Relaxed surfaces of La3Pt4Zn4Ba2C12K3 (P3m1)

Miller indices refer to the conventional cell with roughly a = 4.3 Å, c = 34.8 Å. A slab's termination, or an adsorbate's site, needn't be the most stable one. Unless it was free, the lattice is the bulk crystal's, which may come from another functional.

A (10-19) slab (8 Ba, 48 C, 12 K, 12 La, 16 Pt and 16 Zn atoms), relaxed in r2SCAN+rVV10 with the first 50 atoms held:
112
Lattice="4.343 0 0 2.1715 48.7783 0 0 0 26.651" pbc="T T F"
C 0.724 0.124 11.529
C 3.619 0.124 11.529
K 2.172 3.717 11.51
C 0.724 7.331 11.511
C 3.619 7.331 11.511
Pt 2.172 25.459 11.571
Zn 4.343 30.895 11.586
Pt 2.172 36.388 11.657
Ba 2.172 22.109 11.825
Zn 4.343 41.907 11.753
La 4.343 27.713 12.002
La 2.172 33.201 12.068
La 4.343 38.686 12.131
C 1.448 6.461 12.413
C 2.895 6.461 12.413
Zn 4.343 24.528 12.415
Ba 2.172 44.37 12.385
C 3.619 48.032 12.432
C 5.067 48.032 12.432
Pt 2.172 30.019 12.483
Zn 4.343 35.505 12.547
Pt 2.172 40.897 12.52
K 2.172 15.652 12.566
C 0.724 5.591 13.316
C 3.619 5.591 13.316
C 2.895 47.162 13.335
C 5.791 47.162 13.335
K 2.172 9.273 13.383
K 4.343 1.106 14.218
C 1.448 4.721 14.219
C 2.895 4.721 14.219
C 3.619 46.292 14.237
C 5.067 46.292 14.237
Pt 4.343 22.849 14.279
Zn 2.172 28.284 14.294
Pt 4.343 33.778 14.365
Ba 4.343 19.499 14.533
Zn 2.172 39.297 14.461
La 2.172 25.103 14.71
La 4.343 30.591 14.776
La 2.172 36.076 14.839
C 0.724 3.851 15.121
C 3.619 3.851 15.121
Zn 2.172 21.918 15.123
Ba 4.343 41.76 15.093
C 2.895 45.422 15.14
C 5.791 45.422 15.14
Pt 4.343 27.409 15.192
Pt 4.343 38.286 15.228
Zn 2.172 32.894 15.255
K 2.171 13.022 7.003
C 0.667 10.824 8.078
C 3.676 10.824 8.078
K 4.343 5.132 8.226
C 1.449 9.906 8.846
C 2.894 9.905 8.846
Zn 2.171 33.667 8.801
C 1.5 2.801 8.978
C 2.843 2.801 8.978
Ba 4.343 24.994 9.08
Zn 2.171 44.594 9.089
Pt 4.343 28.469 9.215
La 2.172 30.5 9.319
Pt 4.343 39.291 9.325
K 4.343 18.348 9.48
La 4.343 35.873 9.466
La 2.172 41.368 9.488
Ba 4.343 47.121 9.571
C 0.72 1.845 9.719
C 3.623 1.845 9.719
C 0.725 9.027 9.714
C 3.618 9.027 9.714
Zn 2.172 27.318 9.686
Zn 2.171 38.143 9.717
Pt 4.343 32.804 9.844
Pt 4.343 43.62 9.901
C 1.449 0.995 10.63
C 2.894 0.995 10.63
C 1.451 8.163 10.606
C 2.892 8.163 10.606
K 4.342 12.053 10.615
K 4.343 13.09 15.35
C 1.449 2.982 16.003
C 2.894 2.982 16.003
C 3.623 44.586 16.042
C 5.063 44.586 16.042
K 4.343 6.419 16.383
C 0.717 2.015 16.775
C 3.626 2.015 16.775
Pt 2.172 20.126 16.925
C 2.894 43.729 16.938
C 5.792 43.729 16.938
Pt 2.172 30.989 17.002
Zn 4.343 25.638 17.119
Zn 4.343 36.53 17.167
C 1.514 0.954 17.285
C 2.829 0.954 17.285
La 4.343 22.425 17.379
La 2.172 27.924 17.364
Ba 2.171 16.887 17.498
Pt 2.172 24.482 17.5
La 4.343 33.318 17.515
Pt 2.172 35.317 17.612
K 4.343 47.024 17.553
C 3.622 42.741 17.692
C 5.064 42.741 17.692
Zn 4.343 19.269 17.909
Zn 4.343 30.142 18.046
Ba 2.172 38.977 17.975
C 2.847 41.599 18.045
C 5.839 41.599 18.045
K 2.172 10.262 18.093

A (10-11) slab (6 Ba, 36 C, 9 K, 9 La, 12 Pt and 12 Zn atoms), relaxed in r2SCAN+rVV10 with the first 46 atoms held:
84
Lattice="4.343 0 0 2.1715 35.3217 0 0 0 30.4807" pbc="T T F"
C 1.448 15.33 12.321
C 2.895 15.33 12.321
Zn 2.172 5.196 12.496
Zn 2.172 28.399 12.459
Pt 2.172 32.378 12.886
C 0.724 10.05 13.016
C 3.619 10.05 13.016
Zn 4.343 1.027 13.311
K 2.172 12.608 13.29
Ba 4.343 26.127 13.477
C 3.619 15.197 13.567
C 5.067 15.197 13.567
Pt 4.343 4.868 13.722
La 4.343 30.261 13.92
C 1.448 9.916 14.263
C 2.895 9.916 14.263
K 2.172 21.882 14.283
La 4.343 34.236 14.345
La 2.172 2.884 14.771
C 1.448 15.063 14.814
C 2.895 15.063 14.814
Pt 2.172 28.217 14.962
K 4.343 17.745 15.101
Ba 2.172 7.128 15.225
Zn 2.172 32.118 15.38
C 0.724 9.783 15.509
C 3.619 9.783 15.509
Pt 4.343 0.778 15.806
C 3.619 14.93 16.06
C 5.067 14.93 16.06
Zn 4.343 4.796 16.236
Zn 4.343 27.999 16.199
Pt 4.343 31.977 16.625
C 1.448 9.649 16.756
C 2.895 9.649 16.756
K 4.343 12.208 17.03
Zn 2.172 0.626 17.051
Ba 2.172 25.727 17.217
C 1.448 14.796 17.307
C 2.895 14.796 17.307
Pt 2.172 4.468 17.462
La 2.172 29.861 17.66
C 0.724 9.516 18.003
C 3.619 9.516 18.003
K 4.343 21.481 18.023
La 2.172 33.835 18.085
Zn 2.172 32.988 7.845
Zn 4.343 5.281 8.642
Pt 4.343 32.883 9.159
Ba 2.172 27.027 9.486
Pt 2.172 5.099 9.984
La 2.172 30.83 10.239
K 4.343 22.785 10.251
La 2.172 34.663 10.577
Ba 4.343 7.665 10.983
La 4.343 3.312 11.088
Pt 4.343 28.741 11.133
Zn 4.343 32.618 11.633
C 1.501 9.875 11.823
C 2.842 9.875 11.823
Pt 2.172 1.119 11.983
La 4.343 2.438 18.423
C 3.627 14.61 18.524
C 5.059 14.61 18.524
Pt 4.343 27.878 18.674
C 1.453 9.36 19.224
C 2.89 9.36 19.224
Pt 2.172 0.33 19.504
Ba 4.343 6.467 19.52
C 1.45 14.334 19.732
C 2.893 14.334 19.732
Zn 2.172 27.639 19.949
C 0.715 9.029 20.435
C 3.628 9.029 20.435
Zn 4.343 0.239 20.798
C 3.624 14.127 20.953
C 5.062 14.127 20.953
K 2.172 16.869 21.105
C 1.514 8.281 21.364
C 2.829 8.281 21.364
K 2.172 11.224 21.712
C 1.497 14.028 22.167
C 2.846 14.028 22.167
K 4.343 14.7 24.453

A (10-11) slab (10 Ba, 60 C, 15 K, 15 La, 20 Pt and 20 Zn atoms), relaxed in r2SCAN+rVV10 with the first 46 atoms held:
140
Lattice="4.343 0 0 2.1715 35.3217 0 0 0 37.9603" pbc="T T F"
C 3.619 14.93 16.06
C 5.067 14.93 16.06
Zn 4.343 4.796 16.236
Zn 4.343 27.999 16.199
Pt 4.343 31.977 16.625
C 1.448 9.649 16.756
C 2.895 9.649 16.756
K 4.343 12.208 17.03
Zn 2.172 0.626 17.051
Ba 2.172 25.727 17.217
C 1.448 14.796 17.307
C 2.895 14.796 17.307
Pt 2.172 4.468 17.462
La 2.172 29.861 17.66
C 0.724 9.516 18.003
C 3.619 9.516 18.003
K 4.343 21.481 18.023
La 2.172 33.835 18.085
La 4.343 2.483 18.51
C 3.619 14.663 18.554
C 5.067 14.663 18.554
Pt 4.343 27.816 18.702
K 2.172 17.344 18.841
Ba 4.343 6.728 18.965
Zn 4.343 31.718 19.119
C 1.447 9.382 19.249
C 2.896 9.382 19.249
Pt 2.172 0.378 19.546
C 1.448 14.529 19.8
C 2.895 14.529 19.8
Zn 2.172 27.598 19.939
Zn 2.172 4.395 19.976
Pt 2.172 31.577 20.365
C 0.724 9.249 20.496
C 3.619 9.249 20.496
Zn 4.343 0.226 20.79
K 2.172 11.807 20.77
C 3.619 14.396 21.047
C 5.067 14.396 21.047
Ba 4.343 25.326 20.957
Pt 4.343 4.067 21.202
La 4.343 29.46 21.399
C 1.448 9.115 21.743
C 2.895 9.115 21.743
K 2.172 21.081 21.763
La 4.343 33.435 21.825
Zn 2.172 33.117 7.712
Zn 4.343 5.167 8.459
Pt 4.343 33.002 9.043
Ba 2.172 27.195 9.306
Pt 2.172 5.047 9.803
K 4.343 22.812 10.047
La 2.172 30.974 10.085
La 2.172 34.764 10.465
Ba 4.343 7.548 10.799
Pt 4.343 28.905 10.949
La 4.343 3.306 11.01
K 4.343 17.426 11.545
Zn 4.343 32.724 11.537
C 1.493 9.632 11.844
C 2.85 9.632 11.844
Pt 2.172 1.152 11.893
K 2.172 12.436 11.975
Zn 2.172 5.257 12.299
Zn 2.172 28.628 12.284
C 1.508 15.222 12.41
C 2.835 15.222 12.41
Pt 2.172 32.499 12.804
C 0.721 9.85 13.043
C 3.622 9.85 13.043
Zn 4.343 1.008 13.211
Ba 4.343 26.323 13.25
Pt 4.343 4.848 13.618
C 3.622 15.094 13.601
C 5.064 15.094 13.601
La 4.343 30.349 13.837
K 2.172 21.864 13.979
C 1.451 9.895 14.288
C 2.892 9.895 14.288
La 4.343 34.254 14.3
La 2.172 2.895 14.686
C 1.449 15.009 14.83
C 2.894 15.009 14.83
Pt 2.172 28.272 14.848
Ba 2.172 7.091 15.058
Zn 2.172 32.127 15.331
C 0.719 9.773 15.526
C 3.624 9.773 15.526
Pt 4.343 0.765 15.74
La 2.172 1.991 22.309
C 1.452 14.273 22.275
C 2.891 14.273 22.275
Pt 2.172 27.416 22.497
K 4.343 16.963 22.833
Ba 2.172 6.128 22.935
Zn 2.172 31.404 22.942
C 0.718 8.948 22.963
C 3.625 8.948 22.963
Pt 2.172 35.038 23.29
C 3.625 14.087 23.491
C 5.061 14.087 23.491
Zn 4.343 27.11 23.767
Zn 4.343 3.823 23.855
C 1.451 8.654 24.169
C 2.892 8.654 24.169
Pt 4.343 31.202 24.301
Zn 4.343 34.648 24.584
C 1.454 13.883 24.709
C 2.889 13.883 24.709
Pt 2.172 3.253 25.034
La 2.172 29.038 25.073
Ba 2.172 25.028 25.177
C 0.721 8.142 25.293
C 3.622 8.142 25.293
K 4.343 10.87 25.528
La 4.343 1.239 25.784
La 2.172 32.777 25.842
C 3.624 13.579 25.901
C 5.062 13.579 25.901
K 4.343 20.37 25.856
Pt 4.343 27.183 26.291
C 1.45 7.659 26.429
C 2.893 7.659 26.429
C 1.453 13.043 27.026
C 2.89 13.043 27.026
K 2.172 16.049 26.994
Pt 4.343 34.712 27.093
C 0.726 7.079 27.526
C 3.617 7.079 27.526
Zn 2.172 27.178 27.649
Ba 4.343 4.179 27.861
C 3.624 12.385 28.075
C 5.062 12.385 28.075
Zn 2.172 34.835 28.405
C 1.49 6.278 28.452
C 2.853 6.278 28.452
C 1.502 11.656 29.036
C 2.841 11.656 29.036
K 2.172 8.918 29.507
K 4.343 12.995 30.926

A (01-19) slab (8 Ba, 48 C, 12 K, 12 La, 16 Pt and 16 Zn atoms), relaxed in r2SCAN+rVV10 with the first 51 atoms held:
112
Lattice="4.343 0 0 -2.1715 48.7783 0 0 0 26.4984" pbc="T T F"
Zn 0 2.699 11.287
Pt 0 45.959 11.383
C 1.448 9.694 11.511
C 2.895 9.694 11.511
K 0 13.287 11.53
C 1.448 16.901 11.529
C 2.895 16.901 11.529
K 0 20.583 11.463
Pt 0 35.03 11.469
Zn 2.172 40.465 11.454
Ba 0 6.032 11.558
La 2.172 0.348 11.812
La 0 38.154 11.941
La 2.172 43.642 11.875
Ba 2.172 32.55 12.118
Pt 2.172 3.429 12.326
Zn 2.172 46.815 12.299
C 0.724 10.564 12.413
C 3.619 10.564 12.413
C -0.724 17.771 12.432
C 0.724 17.771 12.432
Zn 2.172 35.839 12.431
Pt 0 41.33 12.362
K 2.172 27.832 13.182
C 1.448 11.434 13.316
C 2.895 11.434 13.316
C 1.448 18.641 13.335
C 2.895 18.641 13.335
Zn 2.172 5.31 13.995
Pt 2.172 48.569 14.091
C 0.724 12.304 14.219
C 3.619 12.304 14.219
K 2.172 15.897 14.238
C -0.724 19.511 14.237
C 0.724 19.511 14.237
K 2.172 23.193 14.171
Pt 2.172 37.64 14.177
Zn 0 43.075 14.162
Ba 2.172 8.642 14.266
La 0 2.958 14.52
La 2.172 40.764 14.649
La 0 46.252 14.583
Ba 0 35.16 14.826
Zn 2.172 0.647 15.007
Pt 0 6.039 15.034
C 1.447 13.174 15.122
C 2.896 13.174 15.122
C 1.448 20.381 15.14
C 2.895 20.381 15.14
Zn 0 38.449 15.139
Pt 2.172 43.94 15.07
K 2.172 10.435 8.235
C 1.514 13.146 8.468
C 2.829 13.146 8.468
K 2.172 17.767 8.538
C 1.496 5.851 8.619
C 2.847 5.851 8.619
Zn 0 48.638 8.604
Ba 2.172 3.22 8.651
Zn 0 37.739 8.669
Ba 0 30.01 8.897
C 0.72 6.997 8.969
C 3.623 6.997 8.969
C 0.715 14.209 8.979
C 3.628 14.209 8.979
Pt 2.172 32.18 9.122
Pt 2.172 42.985 9.084
La 0 40.929 9.221
La 2.172 46.423 9.205
La 2.172 35.489 9.317
Zn 0 44.149 9.476
Zn 0 33.24 9.606
Pt 0 0.637 9.702
C 1.45 7.978 9.737
C 2.893 7.978 9.737
Pt 2.172 38.581 9.702
C 1.45 15.162 9.772
C 2.893 15.162 9.772
K 0 25.062 10.131
C 0.718 8.866 10.603
C 3.625 8.866 10.603
C 0.719 16.057 10.635
C 3.624 16.057 10.635
C 0.72 14.058 15.995
C 3.623 14.058 15.995
C -0.722 21.285 15.986
C 0.722 21.285 15.986
K 0 30.632 16.162
Pt 2.172 2.549 16.743
Zn 0 7.992 16.781
C 1.458 15.002 16.803
C 2.885 15.002 16.803
C 1.455 22.239 16.778
C 2.888 22.239 16.778
Pt 0 40.445 16.823
Zn 2.172 45.761 16.978
La 2.172 5.677 17.092
La 0 0.194 17.233
Pt 2.172 9.063 17.233
Ba 0 11.361 17.19
C -0.658 16.07 17.304
C 0.658 16.07 17.304
C -0.658 23.283 17.324
C 0.658 23.283 17.324
La 0 43.505 17.264
Pt 0 46.925 17.371
K 0 18.782 17.479
K 0 25.986 17.616
Ba 2.172 38.117 17.672
Zn 0 3.412 17.755
Zn 2.172 41.354 17.865
K 2.172 33.756 18.911
